Relaxed point defects in C2ON2 (P63/m)

Each is one defect in a periodic cell, named by the atoms that it adds and removes. Nearby atoms may have rearranged, and its site needn't be the most stable one. Unless it was free, the lattice is the bulk crystal's, which may come from another functional.

B in place of one C atom (BC35N36O18, charge -1), relaxed in r2SCAN+rVV10:
90
Lattice="9.0531 0 -5.3424 -4.5266 7.8403 -5.3424 4.5266 7.8403 5.3424" pbc="T T T"
N 5.331 6.177 -9.356
N 5.612 9.304 -9.352
N 2.719 7.991 -9.335
O 6.424 4.607 -6.76
C 5.584 3.707 -6.698
N 3.776 5.221 -6.668
N 3.476 6.312 -6.664
N 6.387 7.676 -6.68
O 0.789 7.839 -6.678
N 7.179 8.482 -6.674
C 0.442 9.027 -6.681
N 3.748 9.543 -6.697
N 2.653 9.825 -6.69
C 7.593 10.801 -6.651
O 6.397 11.094 -6.608
N 9.868 2.57 -4.006
O 6.963 3.107 -4.001
C 9.447 3.803 -4.003
C 0.385 3.869 -4.023
B 7.86 4.026 -4.001
O 2.661 4.544 -4.026
C 1.467 4.849 -4.022
C -1.353 5.569 -4.023
C 7.599 5.608 -4.002
N -2.627 5.896 -4.018
N 6.355 5.991 -4.004
C 0.988 6.225 -4.022
N 5.24 6.224 -4.005
C 9.968 6.19 -4.003
C -0.4 6.673 -4.021
C 8.577 6.669 -4.002
N 1.905 7.168 -4.019
O -0.734 7.86 -4.021
O 8.317 7.888 -4.006
N 2.689 7.983 -4.015
N 5.612 9.396 -3.997
N 5.309 10.486 -3.995
O 2.658 11.09 -3.977
C 4.937 11.748 -3.993
C 3.501 11.992 -3.988
O 7.201 12.458 -3.997
C 6 12.746 -3.996
C 3.173 13.411 -3.991
C 5.498 14.113 -3.996
N 6.418 15.06 -3.995
C 3.074 2.986 -1.369
O 1.875 3.272 -1.407
N 6.415 7.677 -1.352
O 0.778 7.816 -1.382
C 0.427 8.997 -1.352
N 2.667 0.666 -1.344
C 3.575 1.615 -1.345
C 5.903 2.299 -1.326
C 5.58 3.72 -1.311
C 4.143 3.975 -1.347
N 3.775 5.237 -1.342
N 3.474 6.327 -1.341
O 9.851 7.828 -1.286
N 7.202 8.489 -1.341
C 9.505 9.014 -1.315
C -0.963 9.431 -1.333
C 8.109 9.441 -1.328
N 3.736 9.514 -1.339
N 2.642 9.8 -1.34
N 11.715 9.819 -1.328
C 1.366 10.116 -1.339
C 10.437 10.13 -1.342
C 7.607 10.807 -1.326
O 6.403 11.091 -1.331
C 1.044 11.537 -1.335
C -0.388 11.793 -1.327
C 8.671 11.8 -1.325
O 1.898 12.432 -1.337
N -0.754 13.056 -1.332
O 6.425 4.615 -1.247
O 2.653 4.586 1.343
C 1.427 4.811 1.34
C 8.633 6.694 1.345
N 1.83 7.13 1.34
N 2.618 7.947 1.342
O 8.271 7.874 1.343
N 5.557 9.35 1.322
N 5.261 10.442 1.321
O 2.62 11.1 1.305
C 3.48 11.984 1.315
N 6.421 5.881 1.351
N 5.327 6.168 1.353
N 3.468 6.305 4.006
N 6.403 7.697 4
N 3.754 9.532 4.011

B in place of one C atom (BC35N36O18, charge +1), loosely relaxed in r2SCAN+rVV10:
90
Lattice="9.0531 0 -5.3424 -4.5266 7.8403 -5.3424 4.5266 7.8403 5.3424" pbc="T T T"
N 2.87 7.868 -9.416
N 3.505 6.313 -6.858
C 5.572 3.656 -6.767
N 3.805 5.223 -6.821
N 2.924 9.937 -6.788
O 6.45 4.526 -6.724
N 6.376 7.596 -6.675
N 7.14 8.43 -6.652
C 0.697 9.182 -6.678
N 3.931 9.432 -6.719
C 7.506 10.759 -6.689
O 6.297 11.023 -6.71
O 1.076 8.018 -6.621
N 5.114 6.227 -4.416
N 9.75 2.399 -4.159
O 7.021 2.77 -4.168
N -3.464 9.173 -4.231
O 2.56 11.245 -4.159
N -2.544 5.881 -4.071
N 9.923 13.917 -4.099
C 9.241 3.612 -4.023
C 0.551 3.986 -3.976
O 2.807 4.742 -3.986
C 1.593 4.996 -3.989
C -1.254 5.617 -4.039
N 5.929 5.576 -4.034
C 1.059 6.35 -3.993
C -0.346 6.753 -4.01
N 1.939 7.325 -3.971
O -0.708 7.934 -4.013
N 5.484 9.404 -3.961
N 5.196 10.498 -3.984
C 4.872 11.774 -3.993
C 3.454 12.094 -4.039
O 7.166 12.386 -4.04
C 5.981 12.725 -3.998
C 3.182 13.529 -3.957
C 5.542 14.117 -3.962
N 6.51 15.008 -4.019
C 7.795 3.712 -3.948
C 10.231 4.695 -3.915
N 2.689 8.172 -3.948
C 9.635 6.011 -3.705
O 7.831 7.522 -3.601
C 8.238 6.363 -3.5
B 7.254 5.068 -3.272
O 6.739 4.777 -1.893
C 5.832 3.823 -1.638
C 6.179 2.474 -1.46
C 4.459 4.125 -1.495
N 4.063 5.393 -1.466
N 11.648 9.72 -1.469
C 3.351 3.125 -1.379
O 2.169 3.443 -1.363
N 3.591 6.413 -1.376
C 10.376 10.064 -1.441
C 0.948 11.53 -1.355
C -0.495 11.764 -1.378
C 8.67 11.793 -1.43
O 1.786 12.435 -1.376
N -0.872 13.026 -1.393
N 2.936 0.803 -1.304
C 3.845 1.768 -1.32
C 0.376 8.983 -1.278
C 9.407 8.983 -1.302
C -1.025 9.398 -1.292
C 8.027 9.46 -1.271
N 2.581 9.825 -1.271
C 1.296 10.113 -1.306
C 7.568 10.842 -1.349
O 6.378 11.168 -1.33
O 0.73 7.801 -1.242
O 9.715 7.789 -1.228
N 7.089 8.547 -1.17
N 3.682 9.571 -1.24
N 6.28 7.761 -1.093
O 2.39 4.515 1.303
O 2.808 11.127 1.309
C 3.632 12.043 1.323
N 6.435 6.023 1.417
N 5.33 6.265 1.438
C 8.699 6.766 1.424
N 2.132 7.898 1.389
N 5.737 9.472 1.43
N 5.458 10.568 1.395
N 1.436 7.016 1.5
O 8.4 7.964 1.479
N 3.692 9.452 3.831
N 3.369 6.279 3.936
N 6.693 7.82 4.035

B in place of one C atom (BC35N36O18, atomic moments summing to 0.6 μB), loosely relaxed in r2SCAN+rVV10:
90
Lattice="9.0531 0 -5.3424 -4.5266 7.8403 -5.3424 4.5266 7.8403 5.3424" pbc="T T T"
N 5.311 6.159 -9.34
N 2.709 7.976 -9.339
N 5.549 9.34 -9.343
C 5.595 3.705 -6.655
N 3.791 5.222 -6.674
N 3.482 6.31 -6.679
N 6.405 7.667 -6.672
O 0.775 7.814 -6.675
N 7.187 8.484 -6.68
C 0.426 8.998 -6.677
N 3.736 9.505 -6.66
N 2.643 9.796 -6.671
C 7.596 10.804 -6.681
O 6.395 11.091 -6.672
O 6.445 4.603 -6.641
N 9.824 2.603 -4.001
O 7.152 3.129 -4.003
C 0.389 3.883 -4.016
C 9.416 3.857 -4.002
C 7.965 4.065 -4
O 2.658 4.586 -4.009
C 1.458 4.876 -4.012
C -1.371 5.558 -4.008
B 7.586 5.584 -3.999
N -2.648 5.873 -4.003
N 6.209 5.947 -3.996
C 0.957 6.244 -4.011
N 5.126 6.273 -3.993
C 10.011 6.253 -4.003
C -0.436 6.675 -4.012
C 8.632 6.751 -3.999
N 1.863 7.198 -4.004
O -0.785 7.859 -4.014
N 2.637 8.023 -3.996
O 8.347 7.959 -4
N 5.598 9.373 -4.006
N 5.295 10.462 -4.006
O 2.642 11.091 -4.015
C 4.93 11.726 -4.007
C 3.495 11.983 -4.011
O 7.201 12.424 -4.006
C 6.001 12.715 -4.005
C 3.175 13.406 -4.011
C 5.506 14.086 -4.003
N 6.424 15.028 -4
O 6.42 4.59 -1.355
N 6.428 7.668 -1.353
N 2.648 0.643 -1.344
C 3.56 1.59 -1.337
C 5.892 2.274 -1.334
C 3.062 2.96 -1.335
O 1.863 3.251 -1.338
C 5.569 3.694 -1.341
C 4.134 3.95 -1.327
N 3.771 5.214 -1.319
N 3.477 6.307 -1.314
O 0.784 7.818 -1.348
O 9.856 7.824 -1.317
N 7.207 8.489 -1.337
C 0.435 9.003 -1.348
C 9.508 9.009 -1.32
C -0.958 9.435 -1.346
C 8.114 9.44 -1.324
N 3.745 9.52 -1.349
N 2.65 9.805 -1.347
N 11.723 9.807 -1.337
C 1.373 10.119 -1.347
C 10.446 10.125 -1.323
C 7.615 10.808 -1.331
O 6.415 11.097 -1.338
C 1.049 11.54 -1.344
C -0.387 11.794 -1.346
C 8.686 11.8 -1.324
O 1.899 12.436 -1.341
N -0.752 13.058 -1.344
O 2.62 4.578 1.338
C 1.417 4.868 1.34
N 6.423 5.877 1.332
N 5.326 6.151 1.334
C 8.642 6.68 1.337
N 1.903 7.172 1.338
O 8.293 7.865 1.336
N 2.657 8.016 1.339
N 5.581 9.369 1.314
N 5.281 10.46 1.321
O 2.628 11.084 1.338
C 3.48 11.977 1.333
N 3.474 6.308 3.999
N 6.377 7.681 3.993
N 3.761 9.511 3.986

B in place of one C atom (BC35N36O18, charge +2, atomic moments summing to 0.8 μB), loosely relaxed in r2SCAN+rVV10:
90
Lattice="9.0531 0 -5.3424 -4.5266 7.8403 -5.3424 4.5266 7.8403 5.3424" pbc="T T T"
N 2.861 7.885 -9.422
N 3.495 6.314 -6.882
C 5.564 3.655 -6.764
N 3.795 5.225 -6.837
N 2.926 9.941 -6.782
O 6.44 4.527 -6.716
N 6.378 7.592 -6.677
N 7.143 8.425 -6.653
C 0.697 9.182 -6.674
N 3.932 9.432 -6.715
C 7.511 10.756 -6.696
O 6.301 11.018 -6.722
O 1.078 8.019 -6.615
N 5.104 6.204 -4.443
N 9.762 2.387 -4.164
O 7.03 2.771 -4.176
N -3.449 9.164 -4.238
N -2.546 5.871 -4.071
O 2.569 11.245 -4.148
N 9.923 13.913 -4.104
C 9.252 3.605 -4.024
C 7.815 3.7 -3.953
C 0.561 3.986 -3.979
O 2.81 4.756 -3.995
C 1.595 5.005 -3.988
C -1.253 5.61 -4.037
N 5.922 5.565 -4.046
C 1.059 6.357 -3.983
C -0.348 6.748 -4
N 1.937 7.336 -3.965
O -0.724 7.926 -4
N 5.495 9.412 -3.965
N 5.204 10.505 -3.984
C 4.876 11.781 -3.994
C 3.458 12.098 -4.033
O 7.167 12.399 -4.042
C 5.98 12.733 -4.002
C 5.541 14.125 -3.97
N 6.506 15.02 -4.026
C 10.222 4.698 -3.908
N 2.692 8.179 -3.945
C 3.182 13.53 -3.95
C 9.63 6.017 -3.701
O 7.793 7.488 -3.573
C 8.24 6.342 -3.498
B 7.232 5.049 -3.265
O 6.738 4.773 -1.904
C 5.827 3.822 -1.639
C 6.18 2.476 -1.461
C 4.458 4.133 -1.495
N 4.057 5.399 -1.465
N 11.65 9.724 -1.478
C 3.354 3.128 -1.373
N 3.581 6.418 -1.376
C 10.377 10.064 -1.442
C 7.565 10.839 -1.357
C -0.494 11.764 -1.374
C 8.663 11.795 -1.439
O 1.781 12.437 -1.366
N -0.872 13.027 -1.391
N 2.936 0.802 -1.307
C 3.844 1.769 -1.319
O 2.172 3.449 -1.349
C 0.38 8.988 -1.264
C 9.408 8.983 -1.313
C -1.021 9.396 -1.292
C 8.025 9.456 -1.279
N 2.588 9.827 -1.263
C 1.301 10.115 -1.296
O 6.375 11.16 -1.334
C 0.947 11.528 -1.346
O 0.738 7.806 -1.211
O 9.718 7.79 -1.25
N 7.088 8.541 -1.173
N 3.688 9.571 -1.234
N 6.281 7.754 -1.097
O 2.38 4.528 1.31
O 2.825 11.119 1.311
C 3.644 12.041 1.321
N 6.434 6.023 1.427
N 5.33 6.268 1.449
C 8.695 6.767 1.419
N 2.129 7.906 1.39
N 5.749 9.471 1.426
N 5.472 10.566 1.392
N 1.426 7.034 1.507
O 8.394 7.964 1.466
N 3.694 9.455 3.825
N 3.366 6.279 3.937
N 6.696 7.817 4.031

F in place of one O atom (C36FN36O17, charge -1, atomic moments summing to 1.3 μB), loosely relaxed in r2SCAN+rVV10:
90
Lattice="9.0531 0 -5.3424 -4.5266 7.8403 -5.3424 4.5266 7.8403 5.3424" pbc="T T T"
N 5.332 6.178 -9.323
N 5.626 9.372 -9.315
C 5.565 3.664 -6.667
N 3.778 5.212 -6.685
N 3.435 6.292 -6.685
N 6.411 7.67 -6.691
O 0.713 7.76 -6.663
N 7.177 8.507 -6.688
C 0.382 8.95 -6.661
N 3.727 9.469 -6.669
N 2.622 9.727 -6.668
C 7.599 10.833 -6.681
O 6.401 11.133 -6.674
O 6.43 4.547 -6.63
N 7.131 0.256 -4.005
N 9.743 2.605 -3.991
F 7.11 3.328 -4.014
C 0.398 3.871 -3.998
C 9.411 3.879 -4.007
C 8.066 4.284 -4.021
O 2.679 4.545 -4.005
C 1.481 4.851 -3.999
C -1.347 5.571 -3.984
C 7.664 5.631 -4.014
N -2.623 5.894 -3.982
N 6.389 5.969 -3.999
C 1.001 6.225 -3.991
C 10.035 6.24 -4.022
N 5.3 6.33 -4.017
C -0.389 6.671 -3.989
C 8.656 6.714 -4.022
N 1.912 7.175 -3.992
O -0.723 7.859 -3.991
O 8.338 7.906 -4.021
N 2.675 8.015 -3.991
N 5.662 9.404 -4.018
N 5.295 10.476 -4.02
O 2.636 11.118 -4.023
C 4.922 11.738 -4.021
C 3.493 12.009 -4.023
O 7.197 12.422 -4.009
C 5.999 12.724 -4.016
C 3.166 13.43 -4.023
C 5.51 14.096 -4.017
N 6.409 15.056 -4.011
O 6.432 4.512 -1.385
N 3.46 6.277 -1.355
N 6.399 7.621 -1.364
O 9.78 7.79 -1.36
N 7.147 8.476 -1.356
C 9.447 8.979 -1.35
C 8.057 9.426 -1.352
N 2.599 0.626 -1.315
C 3.523 1.564 -1.313
C 5.871 2.208 -1.328
C 3.054 2.944 -1.315
O 1.86 3.259 -1.327
C 5.563 3.634 -1.343
C 4.139 3.923 -1.317
N 3.784 5.191 -1.335
O 0.768 7.835 -1.335
C 0.423 9.02 -1.338
C -0.968 9.459 -1.343
N 3.744 9.516 -1.35
N 2.649 9.805 -1.344
N 11.683 9.762 -1.339
C 1.374 10.127 -1.34
C 10.405 10.08 -1.337
C 7.585 10.803 -1.347
O 6.389 11.11 -1.343
C 1.054 11.549 -1.336
C -0.375 11.821 -1.338
C 8.665 11.786 -1.345
O 1.913 12.437 -1.331
N -0.745 13.084 -1.329
O 2.645 4.543 1.334
C 1.454 4.86 1.328
N 6.415 5.901 1.327
N 5.31 6.161 1.334
C 8.644 6.697 1.324
N 1.911 7.174 1.325
O 8.3 7.884 1.329
N 2.709 7.982 1.332
N 5.617 9.362 1.33
N 5.284 10.445 1.338
O 2.635 11.1 1.354
C 3.495 11.988 1.353
N 3.426 6.321 4.024
N 6.327 7.66 4.028
N 3.734 9.498 4.009

F in place of one O atom (C36FN36O17, atomic moments summing to 0.6 μB), loosely relaxed in r2SCAN+rVV10:
90
Lattice="9.0531 0 -5.3424 -4.5266 7.8403 -5.3424 4.5266 7.8403 5.3424" pbc="T T T"
N 5.33 6.155 -9.321
N 5.624 9.37 -9.327
C 5.555 3.67 -6.657
N 3.765 5.207 -6.672
N 3.461 6.296 -6.667
N 6.411 7.671 -6.684
O 0.739 7.772 -6.666
N 7.181 8.499 -6.682
C 0.399 8.959 -6.664
N 3.724 9.485 -6.675
N 2.625 9.755 -6.676
C 7.589 10.825 -6.684
O 6.39 11.118 -6.683
O 6.418 4.551 -6.611
N 7.129 0.235 -4.002
N 9.804 2.623 -3.996
F 7.149 3.291 -3.999
C 0.407 3.875 -3.994
C 9.447 3.889 -4.008
C 8.091 4.269 -4.008
O 2.68 4.568 -4.003
C 1.481 4.863 -3.995
C -1.351 5.557 -3.978
C 7.678 5.614 -4.011
N -2.628 5.873 -3.978
N 6.405 5.954 -4.008
C 0.987 6.233 -3.986
N 5.319 6.323 -4.012
C 10.036 6.253 -4.023
C -0.405 6.669 -3.986
C 8.646 6.709 -4.018
N 1.896 7.185 -3.987
O -0.752 7.853 -3.992
O 8.323 7.9 -4.018
N 2.678 8.001 -3.986
N 5.604 9.38 -4.023
N 5.288 10.466 -4.025
O 2.635 11.098 -4.034
C 4.921 11.729 -4.026
C 3.487 11.99 -4.03
O 7.188 12.432 -4.01
C 5.989 12.722 -4.017
C 3.169 13.414 -4.029
C 5.499 14.095 -4.017
N 6.392 15.057 -4.009
C 5.565 3.657 -1.353
O 6.427 4.54 -1.401
N 3.473 6.276 -1.358
N 6.374 7.641 -1.36
O 9.79 7.789 -1.362
N 7.147 8.466 -1.358
C 9.448 8.976 -1.353
C 8.058 9.416 -1.354
N 2.617 0.624 -1.316
C 3.538 1.564 -1.315
C 5.873 2.229 -1.338
C 3.053 2.94 -1.318
O 1.856 3.24 -1.32
C 4.133 3.92 -1.329
N 3.776 5.187 -1.345
O 0.777 7.842 -1.324
C 0.426 9.026 -1.335
C -0.968 9.455 -1.339
N 3.737 9.535 -1.347
N 2.643 9.823 -1.342
N 11.675 9.771 -1.335
C 1.366 10.14 -1.339
C 10.397 10.084 -1.33
C 7.578 10.792 -1.349
O 6.381 11.092 -1.347
C 1.047 11.562 -1.337
C -0.388 11.814 -1.339
C 8.651 11.781 -1.338
O 1.901 12.455 -1.334
N -0.757 13.076 -1.333
O 2.674 4.588 1.327
C 1.475 4.876 1.326
N 6.418 5.888 1.32
N 5.321 6.162 1.327
C 8.63 6.691 1.323
N 1.908 7.191 1.32
O 8.288 7.877 1.329
N 2.71 7.986 1.324
N 5.607 9.364 1.335
N 5.298 10.452 1.342
O 2.646 11.084 1.362
C 3.5 11.977 1.359
N 3.454 6.322 4.017
N 6.335 7.675 4.029
N 3.721 9.502 4.006

F in place of one O atom (C72FN72O35, charge +1), relaxed in r2SCAN+rVV10:
180
Lattice="9.0531 0 -10.6847 -4.5266 7.8403 -10.6847 4.5266 7.8403 10.6847" pbc="T T T"
N 6.406 5.874 -14.665
N 5.309 6.151 -14.669
N 1.883 7.173 -14.678
O -0.765 7.853 -14.672
N 2.671 7.984 -14.679
N 5.579 9.346 -14.709
N 5.268 10.434 -14.717
O 7.18 12.384 -14.724
O 7.138 3.244 -14.627
N 8.242 1.633 -12.02
N 7.141 1.901 -12.017
C 5.562 3.643 -11.957
C 4.141 3.925 -12.019
N 3.786 5.194 -12.01
N 3.473 6.281 -12.011
N -2.666 7.676 -12.019
N 6.386 7.677 -12.028
O 0.768 7.819 -12.023
N -1.882 8.491 -12.015
N 7.165 8.498 -12.029
C 0.424 9.004 -12.027
C 8.073 9.446 -12.027
N 3.739 9.518 -12.037
N 2.644 9.8 -12.037
C 1.366 10.116 -12.037
C 7.582 10.822 -12.034
O 6.383 11.113 -12.035
N 8.295 13.069 -12.024
N 7.987 14.158 -12.017
O 6.434 4.519 -11.842
F 7.224 3.278 -9.358
C 9.475 3.906 -9.352
C 8.13 4.247 -9.355
C 7.726 5.574 -9.352
O 2.627 11.097 -9.357
C 4.918 11.724 -9.352
C 3.482 11.985 -9.356
O 7.194 12.414 -9.351
C 5.996 12.707 -9.352
C 5.504 14.081 -9.354
O 2.689 4.603 -9.338
C 1.483 4.882 -9.341
C -1.353 5.548 -9.342
N 6.432 5.872 -9.348
C 0.974 6.248 -9.344
N 5.369 6.243 -9.339
C -0.422 6.67 -9.342
C 8.68 6.713 -9.349
N 1.878 7.204 -9.343
O -0.781 7.852 -9.34
O 8.299 7.875 -9.344
N 2.667 8.014 -9.342
N 5.593 9.374 -9.344
N 5.28 10.461 -9.349
O 6.433 4.516 -6.844
C 4.912 1.108 -6.66
N 8.245 1.629 -6.688
N 7.145 1.897 -6.684
C 5.869 2.215 -6.687
C 5.562 3.639 -6.732
C 4.141 3.92 -6.665
N 3.784 5.188 -6.673
N 3.471 6.274 -6.674
N -2.667 7.67 -6.666
N 6.392 7.675 -6.682
O 0.766 7.816 -6.664
O 9.815 7.82 -6.733
N -1.882 8.486 -6.67
N 7.171 8.497 -6.675
C 0.422 9.001 -6.664
C 9.472 9.008 -6.686
C -0.973 9.436 -6.671
C 8.08 9.445 -6.67
N 3.736 9.519 -6.677
N 2.64 9.799 -6.67
C 1.362 10.114 -6.666
C 10.415 10.116 -6.655
C -1.466 10.804 -6.71
C 7.589 10.821 -6.667
O 6.391 11.112 -6.675
C 1.041 11.535 -6.674
C 10.099 11.542 -6.652
C -0.398 11.794 -6.684
C 8.665 11.805 -6.661
O 1.887 12.432 -6.68
N 8.302 13.069 -6.668
N 7.993 14.157 -6.677
C 3.529 1.563 -6.644
C 3.054 2.94 -6.646
O 1.861 3.25 -6.648
O 7.14 3.234 -4.068
C 7.998 4.122 -4.053
C 7.684 5.547 -4.053
N 1.05 1.517 -3.975
N 0.739 2.604 -3.976
C 0.376 3.869 -3.977
C 9.431 3.858 -4.039
C -1.057 4.133 -3.964
O 2.651 4.556 -3.993
C 10.509 4.842 -4.037
C 1.453 4.854 -3.99
C -1.371 5.557 -3.974
N 6.408 5.863 -4.049
N 5.31 6.137 -4.042
C 0.966 6.227 -3.994
C 10.022 6.216 -4.035
C -0.425 6.667 -3.987
C 8.631 6.656 -4.037
N 1.88 7.174 -4.002
N 10.935 7.163 -4.022
O 8.289 7.842 -4.03
O -0.767 7.853 -3.987
N 2.666 7.987 -4.007
N 11.719 7.978 -4.011
N 5.582 9.356 -4.019
N 5.275 10.445 -4.014
O 2.624 11.081 -4.009
C 4.913 11.709 -4.008
C 3.478 11.973 -4.006
O 7.187 12.401 -3.993
C 5.988 12.695 -3.998
C 3.161 13.396 -4.001
N 1.884 13.712 -3.995
N 0.786 13.985 -3.99
C 5.496 14.067 -3.994
C 4.105 14.507 -3.993
C 5.573 3.697 -1.356
O 6.422 4.593 -1.367
N 3.464 6.31 -1.355
N 6.336 7.665 -1.369
O 9.776 7.768 -1.366
N 7.13 8.47 -1.369
C 9.436 8.952 -1.359
C 8.053 9.409 -1.367
N 3.731 9.526 -1.352
C 7.58 10.787 -1.355
C 3.556 1.6 -1.331
C 3.064 2.969 -1.303
C 4.135 3.957 -1.34
N 3.77 5.22 -1.347
O 0.754 7.82 -1.289
C 0.412 9.008 -1.325
N 2.633 9.799 -1.344
C 1.356 10.116 -1.338
C 10.392 10.058 -1.323
O 6.387 11.098 -1.345
C 1.038 11.541 -1.338
C -0.396 11.805 -1.346
O 1.894 12.43 -1.328
O 1.862 3.262 -1.243
N 1.122 1.554 1.339
N 0.763 2.621 1.335
O 2.696 4.596 1.336
C 1.515 4.913 1.334
C 7.691 5.57 1.327
N 6.415 5.888 1.329
N 5.318 6.162 1.332
C 1.009 6.272 1.333
C 8.634 6.679 1.332
N 1.927 7.228 1.333
N 10.923 7.199 1.334
O 8.294 7.865 1.337
N 2.722 8.026 1.334
N 11.66 8.06 1.338
N 5.621 9.373 1.338
N 5.319 10.464 1.341
C 4.947 11.725 1.344
C 3.508 11.97 1.346
N 1.895 13.696 1.344
N 0.8 13.983 1.347
O 2.667 11.066 1.351
O 1.857 3.254 3.91
N 3.764 5.217 4.003
N 3.461 6.307 4.005
N 6.336 7.663 4.03
O 9.78 7.765 4.02
N 7.132 8.465 4.037
N 3.736 9.523 4.029
N 2.639 9.799 4.029
O 1.902 12.429 4.036

F in place of one O atom (C36FN36O17, charge +1), loosely relaxed in HSE06:
90
Lattice="9.0531 0 -5.3424 -4.5266 7.8403 -5.3424 4.5266 7.8403 5.3424" pbc="T T T"
N 5.339 6.145 -9.326
N 2.621 8.031 -9.348
N 5.625 9.408 -9.346
O 6.396 11.104 -6.756
N 3.774 5.205 -6.676
N 3.476 6.286 -6.683
N 6.396 7.703 -6.681
O 0.742 7.793 -6.667
N 7.179 8.508 -6.684
C 0.399 8.969 -6.667
N 3.703 9.482 -6.676
N 2.615 9.763 -6.68
C 7.594 10.82 -6.708
C 5.547 3.664 -6.619
O 6.414 4.535 -6.521
N 9.816 2.632 -4.004
F 7.222 3.286 -4.009
C 0.409 3.893 -3.986
C 9.464 3.915 -4.006
C 8.12 4.247 -4.007
O 2.666 4.605 -3.989
C 1.468 4.885 -3.99
C -1.353 5.549 -3.979
C 7.723 5.571 -4.009
N -2.629 5.858 -3.983
N 6.43 5.88 -4.008
C 0.962 6.245 -3.987
N 5.376 6.243 -4.007
C 10.047 6.274 -4.013
C -0.427 6.667 -3.989
C 8.669 6.7 -4.013
N 1.867 7.195 -3.99
O -0.784 7.843 -3.993
O 8.285 7.856 -4.013
N 2.657 7.993 -3.99
N 5.572 9.389 -4.02
N 5.274 10.471 -4.022
O 2.634 11.113 -4.049
C 4.916 11.733 -4.025
C 3.487 11.997 -4.035
O 7.179 12.417 -4.018
C 5.987 12.712 -4.02
C 3.174 13.415 -4.029
C 5.501 14.082 -4.017
N 6.399 15.032 -4.01
O 6.41 4.53 -1.498
C 5.552 3.651 -1.392
O 9.78 7.804 -1.386
C 9.438 8.984 -1.355
C 8.059 9.428 -1.35
N 2.624 0.632 -1.328
C 3.543 1.571 -1.318
C 5.868 2.238 -1.347
C 3.061 2.937 -1.293
C 4.131 3.918 -1.327
N 3.774 5.184 -1.335
N 3.48 6.266 -1.336
N 6.349 7.696 -1.341
O 0.764 7.846 -1.293
N 7.14 8.492 -1.345
C 0.422 9.027 -1.322
C -0.967 9.455 -1.342
N 3.719 9.536 -1.346
N 2.633 9.818 -1.34
N 11.657 9.77 -1.337
C 1.357 10.133 -1.338
C 10.384 10.087 -1.323
C 7.58 10.802 -1.347
O 6.392 11.103 -1.346
C 1.034 11.548 -1.338
C -0.398 11.805 -1.348
C 8.656 11.779 -1.335
O 1.88 12.437 -1.334
N -0.759 13.067 -1.339
O 1.868 3.236 -1.248
O 2.669 4.6 1.33
C 1.493 4.919 1.332
N 6.426 5.889 1.32
N 5.339 6.167 1.324
C 8.639 6.68 1.322
N 1.916 7.222 1.328
O 8.303 7.861 1.328
N 2.714 8.005 1.328
N 5.602 9.392 1.343
N 5.305 10.474 1.349
O 2.661 11.08 1.375
C 3.503 11.976 1.363
N 3.477 6.311 4.014
N 6.356 7.68 4.002
N 3.693 9.494 4.003

F in place of one O atom (C36FN36O17, atomic moments summing to 0.6 μB), relaxed in HSE06:
90
Lattice="9.0531 0 -5.3424 -4.5266 7.8403 -5.3424 4.5266 7.8403 5.3424" pbc="T T T"
N 5.348 6.159 -9.328
N 5.608 9.374 -9.332
C 5.552 3.668 -6.662
N 3.77 5.2 -6.675
N 3.475 6.282 -6.669
N 6.415 7.693 -6.685
O 0.744 7.795 -6.671
N 7.186 8.508 -6.685
C 0.401 8.974 -6.668
N 3.708 9.489 -6.673
N 2.619 9.762 -6.674
C 7.601 10.824 -6.68
O 6.408 11.115 -6.676
O 6.408 4.549 -6.628
N 7.13 0.207 -4.002
N 9.801 2.623 -3.999
F 7.161 3.298 -4.004
C 0.399 3.878 -3.995
C 9.443 3.884 -4.007
C 8.094 4.264 -4.007
O 2.661 4.568 -4.004
C 1.468 4.861 -3.997
C -1.346 5.555 -3.983
C 7.683 5.604 -4.01
N -2.62 5.874 -3.984
N 6.418 5.947 -4.005
C 0.983 6.227 -3.991
C 10.025 6.244 -4.02
N 5.34 6.311 -4.007
C -0.403 6.659 -3.991
C 8.648 6.7 -4.017
N 1.891 7.175 -3.994
O -0.747 7.837 -3.995
O 8.319 7.881 -4.015
N 2.67 7.982 -3.995
N 5.592 9.399 -4.018
N 5.284 10.478 -4.019
O 2.644 11.107 -4.027
C 4.918 11.738 -4.02
C 3.491 11.996 -4.026
O 7.179 12.433 -4.007
C 5.985 12.721 -4.016
C 3.168 13.411 -4.025
C 5.495 14.086 -4.014
N 6.391 15.042 -4.007
O 6.415 4.537 -1.383
N 3.485 6.268 -1.354
O 9.795 7.812 -1.35
N 2.628 0.639 -1.32
C 3.547 1.576 -1.32
C 5.871 2.238 -1.335
C 3.063 2.945 -1.321
O 1.872 3.243 -1.328
C 5.559 3.656 -1.348
C 4.136 3.923 -1.328
N 3.778 5.186 -1.342
N 6.382 7.669 -1.347
O 0.774 7.852 -1.33
N 7.156 8.481 -1.348
C 0.423 9.03 -1.335
C 9.451 8.991 -1.343
C 8.068 9.426 -1.349
C -0.962 9.46 -1.341
N 3.718 9.528 -1.345
N 2.634 9.819 -1.342
N 11.671 9.776 -1.338
C 1.361 10.137 -1.341
C 10.397 10.091 -1.331
C 7.587 10.795 -1.347
O 6.395 11.09 -1.347
C 1.043 11.552 -1.34
C -0.385 11.81 -1.34
C 8.655 11.777 -1.341
O 1.89 12.442 -1.338
N -0.753 13.069 -1.333
O 2.652 4.586 1.33
C 1.461 4.877 1.328
N 6.42 5.883 1.323
N 5.333 6.161 1.329
C 8.634 6.675 1.323
N 1.892 7.182 1.324
O 8.289 7.854 1.331
N 2.691 7.969 1.326
N 5.589 9.376 1.334
N 5.289 10.458 1.34
O 2.651 11.09 1.356
C 3.498 11.98 1.355
N 3.466 6.308 4.015
N 6.35 7.698 4.023
N 3.707 9.503 4.003
